Relaxed structures from a DFT study of NH3 adsorbed on Mo(110) precovered with 2.9 (CH3)3CN per nm²

They can include metastable forms and reference structures, such as a clean host or a free molecule. Learned potentials proposed many of the starting structures, and made any amorphous part.

A slab (C20H48Mo100N6), relaxed in rev-vdW-DF2 with the first 50 atoms held:
174
Lattice="13.6343 0 0 -4.5448 12.8545 0 0 0 25" pbc="T T F"
Mo 0 0 6
Mo 2.727 0 6
Mo 5.454 0 6
Mo 8.181 0 6
Mo 10.907 0 6
Mo -0.909 2.571 6
Mo 1.818 2.571 6
Mo 4.545 2.571 6
Mo 7.272 2.571 6
Mo 9.998 2.571 6
Mo -1.818 5.142 6
Mo 0.909 5.142 6
Mo 3.636 5.142 6
Mo 6.363 5.142 6
Mo 9.089 5.142 6
Mo -2.727 7.713 6
Mo 0 7.713 6
Mo 2.727 7.713 6
Mo 5.454 7.713 6
Mo 8.181 7.713 6
Mo -3.636 10.284 6
Mo -0.909 10.284 6
Mo 1.818 10.284 6
Mo 4.545 10.284 6
Mo 7.272 10.284 6
Mo 0.909 1.286 8.226
Mo 3.636 1.286 8.226
Mo 6.363 1.286 8.226
Mo 9.089 1.286 8.226
Mo 11.816 1.286 8.226
Mo 0 3.856 8.226
Mo 2.727 3.856 8.226
Mo 5.454 3.856 8.226
Mo 8.181 3.856 8.226
Mo 10.907 3.856 8.226
Mo -0.909 6.427 8.226
Mo 1.818 6.427 8.226
Mo 4.545 6.427 8.226
Mo 7.272 6.427 8.226
Mo 9.999 6.427 8.226
Mo -1.818 8.998 8.226
Mo 0.909 8.998 8.226
Mo 3.636 8.998 8.226
Mo 6.363 8.998 8.226
Mo 9.089 8.998 8.226
Mo -2.727 11.569 8.226
Mo 0 11.569 8.226
Mo 2.727 11.569 8.226
Mo 5.454 11.569 8.226
Mo 8.181 11.569 8.226
Mo 4.566 2.583 10.415
Mo 12.715 2.562 10.442
Mo -1.794 5.14 10.443
Mo 6.366 5.124 10.43
Mo 0.002 7.7 10.447
Mo 2.736 7.73 10.447
Mo -3.624 10.273 10.394
Mo 3.633 12.852 10.396
Mo 2.735 0.007 10.469
Mo 5.459 0.007 10.474
Mo 1.818 2.565 10.475
Mo 7.267 2.576 10.47
Mo 9.995 2.576 10.467
Mo 0.905 5.147 10.473
Mo 3.646 5.145 10.466
Mo 9.095 5.143 10.486
Mo -2.729 7.716 10.457
Mo 5.466 7.707 10.462
Mo 8.171 7.702 10.469
Mo -0.91 10.268 10.475
Mo 1.815 10.276 10.48
Mo 4.539 10.293 10.463
Mo 7.282 10.275 10.462
Mo -4.539 12.847 10.461
Mo 6.351 12.852 10.457
Mo 2.792 3.782 12.542
Mo 6.333 1.269 12.568
Mo 9.072 1.256 12.617
Mo 11.893 1.251 12.589
Mo -0.929 6.444 12.631
Mo 4.529 6.437 12.551
Mo 10.077 6.381 12.579
Mo -1.792 9.008 12.59
Mo 3.667 8.954 12.645
Mo 6.344 9.026 12.65
Mo 9.124 9.033 12.63
Mo -2.752 11.531 12.64
Mo -0.003 11.569 12.602
Mo 5.464 11.587 12.582
Mo 8.19 11.559 12.567
Mo 0.889 1.303 12.654
Mo 3.622 1.265 12.662
Mo -0.02 3.844 12.671
Mo 5.492 3.847 12.712
Mo 10.891 3.809 12.663
Mo 8.137 3.899 12.662
Mo 1.814 6.399 12.655
Mo 7.311 6.447 12.661
Mo 0.933 9.019 12.67
Mo 2.773 11.587 12.65
N 2.25 0.276 13.95
N 9.475 2.849 13.94
N 0.431 5.458 13.947
N 7.761 8.098 13.934
N 2.344 9.982 13.955
N 5.191 4.078 14.986
H 4.37 4.666 15.174
H 11.573 1.886 15.3
H 9.638 6.761 15.29
C 2.267 0.218 15.441
H 10.316 0.629 15.424
H 7.857 1.279 15.427
C 9.538 2.672 15.423
H 5.042 3.169 15.435
H 6 4.536 15.415
C 0.402 5.421 15.44
C 7.922 8.098 15.418
H 10.073 8.482 15.446
C 2.413 10.082 15.448
H 3.4 12.014 15.45
H -0.927 3.699 15.509
H 2.21 6.664 15.532
H -0.504 7.416 15.525
H 4.571 9.863 15.529
H -2.192 10.893 15.548
H -0.606 11.703 15.482
H 1.624 12.124 15.535
H 0.318 1.191 15.619
H 2.707 2.348 15.609
H 0.799 3.294 15.608
H -1.659 6.08 15.598
H 3.691 8.316 15.596
H 8.344 10.225 15.555
H -4.293 12.273 15.618
H 4.142 1.279 15.665
H 10.789 4.436 15.675
H 7.219 6.073 15.666
H 5.915 7.298 15.725
H 0.256 9.832 15.658
H 6.619 9.83 15.703
C 10.609 1.631 15.779
H 7.418 2.962 15.778
H 2.476 4.925 15.783
C 9.361 7.71 15.783
C 0.037 4.018 15.93
H 9.053 4.735 15.868
C -0.665 6.41 15.934
H 1.201 8.347 15.871
C 3.678 9.365 15.935
C 2.498 11.548 15.881
C -1.624 11.769 15.901
C 0.83 0.285 15.975
C 3.093 1.391 15.992
C 8.18 2.191 15.951
C 1.791 5.761 15.999
C 6.951 7.08 16.03
C 7.631 9.498 15.975
C 9.858 4.017 16.079
C 1.187 9.422 16.075
H 10.772 1.586 16.869
H 9.472 7.576 16.872
H 8.236 1.984 17.032
H -0.034 3.992 17.03
H -0.67 6.466 17.035
H 3.734 9.38 17.037
H 2.56 11.624 16.979
H -1.548 11.73 17
H 0.826 0.286 17.077
H 3.066 1.407 17.094
H 1.756 5.903 17.091
H 7.014 7.084 17.13
H 7.724 9.503 17.073
H 9.962 3.909 17.171
H 1.179 9.565 17.169

A slab (C20H48Mo100N6), relaxed in rev-vdW-DF2 with the first 50 atoms held:
174
Lattice="13.6343 0 0 -4.5448 12.8545 0 0 0 25" pbc="T T F"
Mo 0 0 6
Mo 2.727 0 6
Mo 5.454 0 6
Mo 8.181 0 6
Mo 10.907 0 6
Mo -0.909 2.571 6
Mo 1.818 2.571 6
Mo 4.545 2.571 6
Mo 7.272 2.571 6
Mo 9.998 2.571 6
Mo -1.818 5.142 6
Mo 0.909 5.142 6
Mo 3.636 5.142 6
Mo 6.363 5.142 6
Mo 9.089 5.142 6
Mo -2.727 7.713 6
Mo 0 7.713 6
Mo 2.727 7.713 6
Mo 5.454 7.713 6
Mo 8.181 7.713 6
Mo -3.636 10.284 6
Mo -0.909 10.284 6
Mo 1.818 10.284 6
Mo 4.545 10.284 6
Mo 7.272 10.284 6
Mo 0.909 1.286 8.226
Mo 3.636 1.286 8.226
Mo 6.363 1.286 8.226
Mo 9.089 1.286 8.226
Mo 11.816 1.286 8.226
Mo 0 3.856 8.226
Mo 2.727 3.856 8.226
Mo 5.454 3.856 8.226
Mo 8.181 3.856 8.226
Mo 10.907 3.856 8.226
Mo -0.909 6.427 8.226
Mo 1.818 6.427 8.226
Mo 4.545 6.427 8.226
Mo 7.272 6.427 8.226
Mo 9.999 6.427 8.226
Mo -1.818 8.998 8.226
Mo 0.909 8.998 8.226
Mo 3.636 8.998 8.226
Mo 6.363 8.998 8.226
Mo 9.089 8.998 8.226
Mo -2.727 11.569 8.226
Mo 0 11.569 8.226
Mo 2.727 11.569 8.226
Mo 5.454 11.569 8.226
Mo 8.181 11.569 8.226
Mo 4.544 2.573 10.443
Mo 0.912 5.144 10.383
Mo 6.357 5.129 10.447
Mo 9.085 5.168 10.444
Mo 4.563 10.298 10.419
Mo 9.988 10.301 10.395
Mo 0.879 12.847 10.442
Mo 6.341 12.849 10.421
Mo 2.728 0.006 10.485
Mo 13.627 0.004 10.479
Mo 1.82 2.571 10.486
Mo 7.268 2.566 10.466
Mo 9.996 2.58 10.487
Mo 12.722 2.553 10.468
Mo -1.814 5.144 10.459
Mo 3.631 5.138 10.464
Mo 0.007 7.707 10.466
Mo 2.733 7.723 10.464
Mo 5.452 7.711 10.483
Mo 8.182 7.71 10.468
Mo 10.899 7.73 10.46
Mo -0.921 10.284 10.466
Mo 1.825 10.275 10.458
Mo 7.265 10.296 10.463
Mo 3.639 12.847 10.467
Mo 2.726 11.552 12.544
Mo 6.345 1.293 12.615
Mo 0.037 3.922 12.62
Mo 2.715 3.85 12.584
Mo 5.379 3.886 12.601
Mo 10.849 3.923 12.6
Mo -0.914 6.433 12.573
Mo 1.781 6.402 12.626
Mo 4.62 6.385 12.622
Mo 10 6.412 12.649
Mo -1.825 8.992 12.563
Mo 3.627 8.966 12.65
Mo 6.259 9.031 12.578
Mo 9.099 9.026 12.617
Mo 0.045 11.544 12.633
Mo -2.75 11.565 12.646
Mo 8.196 11.575 12.551
Mo 0.852 1.329 12.69
Mo 3.613 1.258 12.693
Mo 9.138 1.259 12.657
Mo 11.789 1.321 12.652
Mo 8.158 3.842 12.654
Mo 7.27 6.425 12.677
Mo 0.883 9.005 12.66
Mo 5.438 11.596 12.717
N 7.729 2.216 13.937
N -0.554 2.403 13.943
N 8.645 7.453 13.936
N 2.274 7.967 13.938
N -1.328 12.434 13.958
N 5.605 11.482 15.012
H 11.077 3.773 15.056
H 5.393 2.765 15.184
H 6.494 0.29 15.33
H -1.1 4.77 15.342
H 4.293 6.803 15.306
H 6.356 10.846 15.298
C 7.501 2.236 15.413
C -0.733 2.62 15.412
H 6.483 4.157 15.4
H 2.885 5.707 15.432
C 8.596 7.597 15.421
C 2.375 7.835 15.422
H 6.84 8.853 15.383
H 8.384 9.776 15.392
H 4.731 11.137 15.422
C -1.4 12.326 15.448
H 5.814 12.404 15.404
H 11.25 1.248 15.518
H -0.887 10.213 15.519
H -3.178 11.068 15.466
H -3.517 12.809 15.483
H 3.157 1.648 15.621
H 1.126 3.727 15.623
C 12.015 3.849 15.646
H 6.783 6.419 15.649
H 0.565 6.643 15.607
H 10.593 8.465 15.562
H 4.005 9.233 15.645
H 0.522 11.299 15.581
C 6.287 3.123 15.724
H 9.017 3.767 15.712
H 8.294 5.481 15.744
H 10.559 6.693 15.707
H 0.289 8.393 15.746
H 2.386 10.004 15.69
H 8.198 0.219 15.794
C 3.301 6.665 15.782
C 7.866 8.892 15.802
H 12.819 0.48 15.865
C 7.274 0.802 15.916
H 4.715 0.875 15.95
C -0.516 11.167 15.925
C -2.841 12.036 15.874
C 12.221 1.387 16.023
H 1.266 1.995 16.006
H 9.584 2.116 15.999
C 7.82 6.427 16.027
C 0.981 7.58 16.011
C 10.025 7.619 15.981
C 2.968 9.125 16.009
C 3.636 0.773 16.087
C 8.731 2.793 16.129
C 0.615 2.87 16.093
H 11.723 3.935 16.706
H 6.057 3.134 16.802
H 3.455 6.607 16.873
H 7.792 8.991 16.898
H 6.993 0.796 16.981
H -0.518 11.11 17.026
H -2.928 12.006 16.974
H 12.048 1.521 17.103
H 7.794 6.495 17.127
H 1.034 7.502 17.109
H 10.009 7.705 17.079
H 2.986 9.083 17.11
H 3.424 0.786 17.169
H 8.536 2.91 17.208
H 0.468 3.088 17.163

A slab (C20H48Mo100N6), relaxed in rev-vdW-DF2 with the first 50 atoms held:
174
Lattice="13.6343 0 0 -4.5448 12.8545 0 0 0 25" pbc="T T F"
Mo 0 0 6
Mo 2.727 0 6
Mo 5.454 0 6
Mo 8.181 0 6
Mo 10.907 0 6
Mo -0.909 2.571 6
Mo 1.818 2.571 6
Mo 4.545 2.571 6
Mo 7.272 2.571 6
Mo 9.998 2.571 6
Mo -1.818 5.142 6
Mo 0.909 5.142 6
Mo 3.636 5.142 6
Mo 6.363 5.142 6
Mo 9.089 5.142 6
Mo -2.727 7.713 6
Mo 0 7.713 6
Mo 2.727 7.713 6
Mo 5.454 7.713 6
Mo 8.181 7.713 6
Mo -3.636 10.284 6
Mo -0.909 10.284 6
Mo 1.818 10.284 6
Mo 4.545 10.284 6
Mo 7.272 10.284 6
Mo 0.909 1.286 8.226
Mo 3.636 1.286 8.226
Mo 6.363 1.286 8.226
Mo 9.089 1.286 8.226
Mo 11.816 1.286 8.226
Mo 0 3.856 8.226
Mo 2.727 3.856 8.226
Mo 5.454 3.856 8.226
Mo 8.181 3.856 8.226
Mo 10.907 3.856 8.226
Mo -0.909 6.427 8.226
Mo 1.818 6.427 8.226
Mo 4.545 6.427 8.226
Mo 7.272 6.427 8.226
Mo 9.999 6.427 8.226
Mo -1.818 8.998 8.226
Mo 0.909 8.998 8.226
Mo 3.636 8.998 8.226
Mo 6.363 8.998 8.226
Mo 9.089 8.998 8.226
Mo -2.727 11.569 8.226
Mo 0 11.569 8.226
Mo 2.727 11.569 8.226
Mo 5.454 11.569 8.226
Mo 8.181 11.569 8.226
Mo 4.564 2.603 10.408
Mo 12.723 2.551 10.446
Mo -1.788 5.137 10.443
Mo 6.369 5.129 10.428
Mo 2.732 7.738 10.438
Mo 9.995 10.26 10.385
Mo 3.627 12.852 10.401
Mo 2.738 0.002 10.45
Mo 5.453 0.005 10.484
Mo 1.821 2.563 10.481
Mo 7.266 2.577 10.471
Mo 9.998 2.573 10.47
Mo 0.908 5.147 10.466
Mo 3.647 5.149 10.463
Mo 9.098 5.141 10.485
Mo -2.723 7.71 10.464
Mo 0.001 7.705 10.452
Mo 5.465 7.707 10.454
Mo 8.172 7.696 10.47
Mo -0.913 10.274 10.486
Mo 1.804 10.286 10.494
Mo 4.533 10.297 10.46
Mo 7.277 10.274 10.46
Mo -4.536 12.843 10.464
Mo 6.346 12.85 10.46
Mo 4.527 6.441 12.55
Mo 11.906 1.242 12.579
Mo 3.647 1.334 12.629
Mo 6.348 1.262 12.563
Mo 9.079 1.26 12.626
Mo -0.009 3.822 12.647
Mo 2.79 3.79 12.575
Mo -0.911 6.431 12.648
Mo 1.82 6.41 12.628
Mo 10.089 6.373 12.585
Mo -1.785 8.982 12.594
Mo 3.676 8.954 12.63
Mo 6.328 9.028 12.64
Mo 9.101 9.013 12.637
Mo -2.803 11.472 12.617
Mo 5.454 11.591 12.578
Mo 8.184 11.551 12.576
Mo 0.943 1.264 12.651
Mo 10.9 3.809 12.661
Mo 5.487 3.873 12.712
Mo 8.14 3.906 12.654
Mo 7.317 6.452 12.665
Mo 0.926 9.049 12.675
Mo -0.121 11.642 12.682
Mo 2.72 11.585 12.654
N 9.475 2.87 13.938
N 0.491 5.425 13.932
N 7.718 8.114 13.944
N -1.813 12.793 13.907
N 2.387 9.944 13.952
N 5.299 4.023 15.003
H 0.438 0.426 15.335
H 11.656 2.175 15.312
H 2.332 4.037 15.345
H 4.437 4.508 15.271
H 1.515 1.861 15.358
C 9.542 2.72 15.423
H 5.278 3.088 15.421
H -0.024 3.188 15.387
H 6.086 4.545 15.398
C 0.566 5.284 15.416
H 9.615 6.915 15.447
C 7.816 8.148 15.432
C 2.48 10.003 15.443
C -1.97 12.828 15.403
H 10.549 0.79 15.466
H 8.125 1.073 15.451
H 2.692 5.786 15.514
H 9.938 8.665 15.498
H 8.034 10.315 15.546
H -3.185 11.039 15.546
H 4.303 11.214 15.455
H 2.782 12.146 15.521
H -1.361 4.334 15.612
H 10.454 4.701 15.626
H 2.672 7.84 15.632
H 4.216 8.709 15.562
H 6.35 9.755 15.636
H -1.447 10.708 15.643
H 4.747 0.135 15.699
H 3.859 1.672 15.737
H 7.386 2.666 15.703
H 7.248 6.082 15.676
H 5.861 7.211 15.682
H 0.673 7.423 15.742
H 0.416 9.321 15.681
H 0.635 11.077 15.686
C 1.367 0.846 15.759
C 10.733 1.825 15.8
C 2.011 4.98 15.833
H -0.976 6.771 15.782
C 8.263 2.048 15.938
C -0.319 4.129 15.878
H 8.712 4.664 15.888
C 9.263 7.874 15.864
C 3.284 11.233 15.876
C -2.228 11.416 15.945
C 3.817 0.611 16.038
C 6.898 7.068 16.023
C 3.19 8.749 15.961
C 7.381 9.525 15.952
C 1.075 10.13 16.027
C 9.642 4.106 16.068
C 0.07 6.573 16.073
H 1.242 0.923 16.852
H 10.897 1.817 16.89
H 2.089 4.848 16.925
H 8.315 1.898 17.029
H -0.252 3.99 16.97
H 9.341 7.825 16.963
H 3.355 11.281 16.976
H -2.293 11.432 17.045
H 3.765 0.561 17.138
H 6.925 7.083 17.124
H 3.24 8.758 17.063
H 7.429 9.554 17.052
H 1.094 10.131 17.129
H 9.803 4.028 17.155
H 0.125 6.5 17.171

A slab (C20H48Mo100N6), relaxed in rev-vdW-DF2 with the first 50 atoms held:
174
Lattice="13.6343 0 0 -4.5448 12.8545 0 0 0 25" pbc="T T F"
Mo 0 0 6
Mo 2.727 0 6
Mo 5.454 0 6
Mo 8.181 0 6
Mo 10.907 0 6
Mo -0.909 2.571 6
Mo 1.818 2.571 6
Mo 4.545 2.571 6
Mo 7.272 2.571 6
Mo 9.998 2.571 6
Mo -1.818 5.142 6
Mo 0.909 5.142 6
Mo 3.636 5.142 6
Mo 6.363 5.142 6
Mo 9.089 5.142 6
Mo -2.727 7.713 6
Mo 0 7.713 6
Mo 2.727 7.713 6
Mo 5.454 7.713 6
Mo 8.181 7.713 6
Mo -3.636 10.284 6
Mo -0.909 10.284 6
Mo 1.818 10.284 6
Mo 4.545 10.284 6
Mo 7.272 10.284 6
Mo 0.909 1.286 8.226
Mo 3.636 1.286 8.226
Mo 6.363 1.286 8.226
Mo 9.089 1.286 8.226
Mo 11.816 1.286 8.226
Mo 0 3.856 8.226
Mo 2.727 3.856 8.226
Mo 5.454 3.856 8.226
Mo 8.181 3.856 8.226
Mo 10.907 3.856 8.226
Mo -0.909 6.427 8.226
Mo 1.818 6.427 8.226
Mo 4.545 6.427 8.226
Mo 7.272 6.427 8.226
Mo 9.999 6.427 8.226
Mo -1.818 8.998 8.226
Mo 0.909 8.998 8.226
Mo 3.636 8.998 8.226
Mo 6.363 8.998 8.226
Mo 9.089 8.998 8.226
Mo -2.727 11.569 8.226
Mo 0 11.569 8.226
Mo 2.727 11.569 8.226
Mo 5.454 11.569 8.226
Mo 8.181 11.569 8.226
Mo 1.844 2.576 10.421
Mo 7.3 2.577 10.442
Mo -1.806 5.124 10.397
Mo 3.633 5.119 10.417
Mo -0.903 10.259 10.445
Mo 1.824 10.293 10.45
Mo 7.28 10.275 10.387
Mo 3.638 12.849 10.445
Mo 0.004 0.017 10.467
Mo 5.458 0.004 10.465
Mo -0.9 2.567 10.478
Mo 4.545 2.574 10.468
Mo 9.997 2.565 10.487
Mo 0.92 5.131 10.463
Mo 6.35 5.147 10.455
Mo 9.102 5.142 10.462
Mo -2.713 7.697 10.459
Mo 0.001 7.718 10.47
Mo 2.731 7.714 10.483
Mo 5.441 7.708 10.465
Mo 8.181 7.718 10.461
Mo 4.551 10.281 10.466
Mo 9.997 10.282 10.458
Mo -1.814 12.843 10.487
Mo 6.361 12.852 10.485
Mo -0.018 3.841 12.545
Mo 1.903 6.386 12.549
Mo 0.943 1.253 12.647
Mo 6.385 1.279 12.612
Mo 5.445 3.893 12.568
Mo 8.142 3.881 12.634
Mo 10.93 3.852 12.648
Mo -0.922 6.398 12.628
Mo 7.342 6.382 12.597
Mo 10.022 6.428 12.564
Mo -1.814 9.019 12.646
Mo 6.397 9.023 12.629
Mo 9.085 8.991 12.584
Mo -2.667 11.5 12.602
Mo 2.808 11.525 12.595
Mo 8.161 11.496 12.624
Mo 5.469 11.589 12.576
Mo 11.879 1.237 12.69
Mo 3.595 1.308 12.659
Mo 9.113 1.31 12.7
Mo 2.761 3.824 12.715
Mo 4.573 6.45 12.66
Mo 0.92 8.998 12.683
Mo 3.615 9.009 12.664
Mo 0.033 11.583 12.654
N 13.288 0.173 13.939
N 4.999 0.358 13.936
N -0.472 7.975 13.938
N 5.066 8.065 13.945
N 9.497 3.001 13.965
N 2.496 3.979 15.002
H -2.904 11.653 15.074
H 2.799 12.674 15.178
H 1.535 4.222 15.264
C 5.227 0.314 15.411
H 6.213 2.269 15.361
H 2.711 3.073 15.427
H 3.124 4.685 15.401
H -0.479 5.652 15.404
H 1.152 6.388 15.414
H 7.013 6.862 15.409
C -0.446 7.842 15.425
C 5.183 8.047 15.434
H 9.259 10.686 15.387
H 1.725 11.264 15.351
C 8.925 12.841 15.412
H 1.488 1.373 15.479
H 11.673 2.718 15.542
C 9.539 3.136 15.456
H 11.272 4.447 15.476
H 8.963 5.242 15.511
H 7.293 8.621 15.491
H 7.582 4.118 15.551
H 4.71 5.945 15.638
H -2.527 7.198 15.573
H 1.477 8.833 15.628
H 5.316 10.215 15.601
H 7.057 11.76 15.649
H 9.583 0.962 15.653
H 3.276 7.03 15.676
H -2.3 8.959 15.683
H 3.658 9.586 15.697
C -3.84 11.606 15.669
H -0.808 11.606 15.682
C 1.908 12.291 15.704
H -0.084 2.129 15.83
H 4.515 2.324 15.836
C 0.128 6.475 15.819
C 6.641 7.807 15.846
H 0.071 9.916 15.761
C 5.441 1.739 15.941
C 10.963 3.477 15.901
C 8.613 4.276 15.909
H 3.138 0.387 15.991
H 11.478 0.649 15.979
C 0.524 1.229 15.995
H 8.002 1.694 15.958
C 4.321 6.912 16.004
C -1.871 7.986 15.976
C 0.452 8.924 16.026
C 4.701 9.391 15.996
C 9.077 1.828 16.104
C -0.541 12.579 16.115
C 7.574 12.624 16.096
H -3.546 11.538 16.73
H 2.133 12.252 16.783
H 0.173 6.371 16.916
H 6.728 7.735 16.943
H 5.727 1.727 17.005
H 11.027 3.537 17
H 8.596 4.332 17.01
H 0.706 1.112 17.075
H 4.353 6.91 17.106
H -1.867 7.921 17.077
H 0.491 8.843 17.125
H 4.761 9.396 17.096
H 9.279 1.832 17.188
H 7.714 12.437 17.173
H -0.348 12.45 17.192
